Relaxed point defects in ThBa2S4 (I-42d)

Each is one defect in a periodic cell, named by the atoms that it adds and removes. Nearby atoms may have rearranged, and its site needn't be the most stable one. Unless it was free, the lattice is the bulk crystal's, which may come from another functional.

Th in place of one S atom (Ba16S31Th9, charge -1, atomic moments summing to 0.4 μB), loosely relaxed in r2SCAN:
56
Lattice="-8.9379 -8.9379 0 8.9379 -8.9379 0 0 -8.9379 9.3759" pbc="T T T"
S -6.025 -9.491 0.22
S 2.766 -9.538 0.196
Th 0.103 -18.027 0.284
S -2.674 -8.23 0.407
S 6.353 -8.255 0.6
Ba 5.441 -11.161 1.051
Ba 3.554 -6.753 1.118
Ba -3.46 -11.036 1.21
Ba -5.425 -6.654 1.167
S -6.134 -12.779 1.772
S 2.568 -12.798 1.815
Th 0.14 -4.442 2.106
S -2.719 -4.996 2.21
S -2.816 -13.886 2.346
S 0.63 -7.234 2.522
S 0.637 -16.09 2.574
S -0.597 -19.643 2.727
Th 0.006 -13.314 2.832
S -0.618 -10.66 2.85
Ba -6.698 -9.973 3.39
Ba 2.293 -9.976 3.391
Ba -2.228 -7.962 3.46
Ba -2.138 -16.907 3.601
S 3.791 -16.193 4.237
S -4.97 -16.223 4.324
S -3.897 -10.698 4.272
S 5.106 -10.747 4.282
Th 4.596 -13.542 4.845
Th -4.403 -13.402 4.781
S -7.231 -12.864 4.843
S 1.81 -12.853 5.006
S -1.564 -13.982 5.228
S 7.161 -14.375 5.516
Ba 1.149 -6.788 5.618
Ba -1.03 -20.245 5.794
Ba 1.057 -15.688 5.848
Ba -1.109 -10.999 6.039
S 1.542 -18.599 6.527
S 1.796 -9.647 6.496
Th 4.242 -18.044 6.674
S -1.665 -17.314 6.715
Th -4.524 -17.884 6.925
Th 6.737 -16.74 7.249
S -3.854 -20.579 7.347
S -3.991 -11.903 7.277
S -5.114 -15.155 7.379
S 4.096 -15.127 7.37
Ba 2.072 -21.436 8.113
Ba 2.259 -12.388 8.083
Ba -2.252 -14.427 8.239
S 0.185 -24.419 8.494
Ba -2.34 -22.79 8.761
S 0.679 -15.037 8.902
S -0.618 -20.416 9.009
S -0.588 -11.803 9.085
Th 0.022 -17.776 9.243

Th in place of one S atom (Ba16S31Th9, charge -3, atomic moments summing to 0.5 μB), loosely relaxed in r2SCAN:
56
Lattice="-8.9379 -8.9379 0 8.9379 -8.9379 0 0 -8.9379 9.3759" pbc="T T T"
Th 0.158 -17.783 0.127
S 2.731 -9.556 0.276
S -6.017 -9.5 0.268
S -2.699 -8.263 0.323
S 6.392 -8.186 0.528
Ba 5.492 -11.097 1.028
Ba -3.427 -11.117 1.146
Ba 3.553 -6.751 1.068
Ba -5.406 -6.639 1.163
S -6.118 -12.799 1.825
S 2.813 -12.756 1.998
S -2.671 -4.988 2.115
Th 0.125 -4.439 2.104
S -2.813 -13.945 2.248
Th 0.107 -13.428 2.56
S -0.624 -19.631 2.688
S 0.642 -7.156 2.654
S 0.629 -16.193 2.764
S -0.597 -10.735 2.777
Ba 2.197 -18.884 3.402
Ba -2.224 -7.979 3.41
Ba 2.234 -9.926 3.462
Ba -2.203 -16.906 3.588
S 3.788 -16.177 4.189
S -3.895 -10.733 4.166
S -5.058 -16.191 4.331
S 5.082 -10.687 4.283
Th -4.418 -13.416 4.7
Th 4.514 -13.49 4.794
S -7.247 -12.814 4.915
S 1.765 -12.834 5.022
S -1.597 -14 5.128
S 7.099 -14.369 5.448
Ba -1.076 -20.245 5.764
Ba 0.996 -15.648 5.844
Ba -7.898 -15.622 5.927
Ba -1.096 -11.06 5.951
Th 4.12 -18.142 6.496
S 1.367 -18.544 6.628
S 1.753 -9.578 6.606
S -1.715 -17.282 6.672
Th -4.498 -17.864 6.98
Th 6.569 -16.774 7.136
S -3.964 -11.891 7.223
S -3.866 -20.609 7.341
S 4.02 -15.136 7.319
S -5.079 -15.153 7.394
Ba 2.247 -12.362 8.103
Ba 2.164 -21.353 8.22
Ba -2.239 -14.378 8.192
Ba -2.186 -22.917 8.652
S -0.625 -20.415 8.946
S 0.664 -15.027 8.943
S -0.558 -11.704 9.056
S 0.674 -23.858 9.225
Th 0.02 -17.807 9.165

Th in place of one Ba atom (Ba15S32Th9, charge +2), loosely relaxed in r2SCAN:
56
Lattice="-8.9379 -8.9379 0 8.9379 -8.9379 0 0 -8.9379 9.3759" pbc="T T T"
Th -0.013 -8.931 0.04
S 2.771 -9.574 0.392
S 6.122 -8.341 0.386
S -2.889 -8.246 0.403
S -6.15 -9.351 0.454
Th 3.327 -15.639 1.164
Ba 5.481 -11.225 1.181
Ba -3.458 -11.131 1.154
Ba 3.446 -6.703 1.159
S -2.813 -14.014 1.948
S 2.789 -13 1.89
S -6.172 -12.777 1.939
S -2.897 -5.169 1.945
Th -0.013 -4.476 2.305
Th -0.05 -13.375 2.361
S 0.66 -16.171 2.62
S -0.595 -19.583 2.665
S -0.57 -10.601 2.66
S 0.618 -7.228 2.68
Ba 2.218 -18.895 3.59
Ba -2.227 -16.898 3.557
Ba 2.255 -9.898 3.59
Ba -2.223 -7.951 3.58
S 3.77 -16.069 3.921
S 5.089 -10.714 4.272
S -3.837 -10.635 4.302
Th -4.446 -13.329 4.378
S -5.039 -16.103 4.512
Th 4.49 -13.424 4.531
S -1.679 -13.99 4.92
S 1.71 -12.807 4.919
S 7.252 -14.004 4.95
S -7.191 -12.845 4.981
Ba 1.009 -15.648 5.835
Ba -0.994 -20.11 5.857
Ba -0.985 -11.175 5.856
Ba 1.008 -6.707 5.881
S 1.75 -18.449 6.733
S -1.691 -17.28 6.755
S 1.708 -9.549 6.805
S -1.685 -8.362 6.783
Th -4.448 -17.851 7.184
S 3.905 -15.174 7.199
Th 4.493 -17.948 7.319
S -3.846 -20.564 7.438
S -3.835 -11.706 7.399
S -5.173 -15.221 7.794
Ba 2.222 -21.336 8.131
Ba -2.24 -14.394 8.135
Ba 2.256 -12.452 8.123
Ba -2.227 -23.331 8.157
S -0.603 -20.64 9.048
S 0.602 -15.116 9.032
S 0.649 -24.051 9.089
S -0.577 -11.742 9.052
Th 8.887 -17.904 9.359

Th in place of one Ba atom (Ba15S32Th9, charge +1, atomic moments summing to 0.6 μB), loosely relaxed in r2SCAN:
56
Lattice="-8.9379 -8.9379 0 8.9379 -8.9379 0 0 -8.9379 9.3759" pbc="T T T"
Th 0.006 -17.893 0.033
Th -0.019 -8.936 0.026
S 2.784 -9.575 0.39
S -6.089 -9.394 0.428
S -2.817 -8.28 0.387
S 6.128 -8.342 0.371
Th 3.095 -15.629 1.184
Ba 5.51 -11.218 1.166
Ba -3.426 -11.144 1.158
Ba 3.445 -6.703 1.169
S 2.832 -12.932 1.913
S -6.162 -12.771 1.945
S -2.842 -5.15 1.94
S -2.808 -14.019 1.957
Th 0.005 -13.402 2.335
Th -0.019 -4.483 2.319
S 0.588 -16.224 2.621
S -0.591 -19.597 2.683
S -0.551 -10.607 2.657
S 0.619 -7.229 2.695
Ba -2.248 -7.946 3.548
Ba 2.225 -18.897 3.583
Ba -2.26 -16.896 3.561
Ba 2.268 -9.901 3.591
S 3.741 -16.069 3.909
S 5.102 -10.731 4.249
S -3.831 -10.64 4.286
Th -4.439 -13.338 4.394
S -5.058 -16.081 4.493
Th 4.491 -13.427 4.474
S -1.69 -13.987 4.943
S 1.719 -12.804 4.935
S 7.26 -14.006 4.953
S -7.195 -12.834 4.992
Ba 1.005 -15.644 5.828
Ba -1.011 -20.106 5.858
Ba -0.979 -11.17 5.859
Ba 1.011 -6.705 5.894
S 1.748 -18.449 6.728
S -1.697 -17.271 6.734
S -1.703 -8.35 6.749
S 1.728 -9.545 6.794
S 3.894 -15.185 7.21
Th -4.445 -17.855 7.277
Th 4.507 -17.937 7.324
S -3.844 -20.581 7.426
S -3.838 -11.715 7.383
S -5.191 -15.218 7.829
Ba 2.224 -21.327 8.133
Ba 2.256 -12.443 8.129
Ba -2.244 -23.33 8.154
Ba -2.245 -14.398 8.155
S -0.598 -20.624 9.021
S 0.61 -15.123 9.021
S 0.593 -24.007 9.097
S -0.57 -11.738 9.05
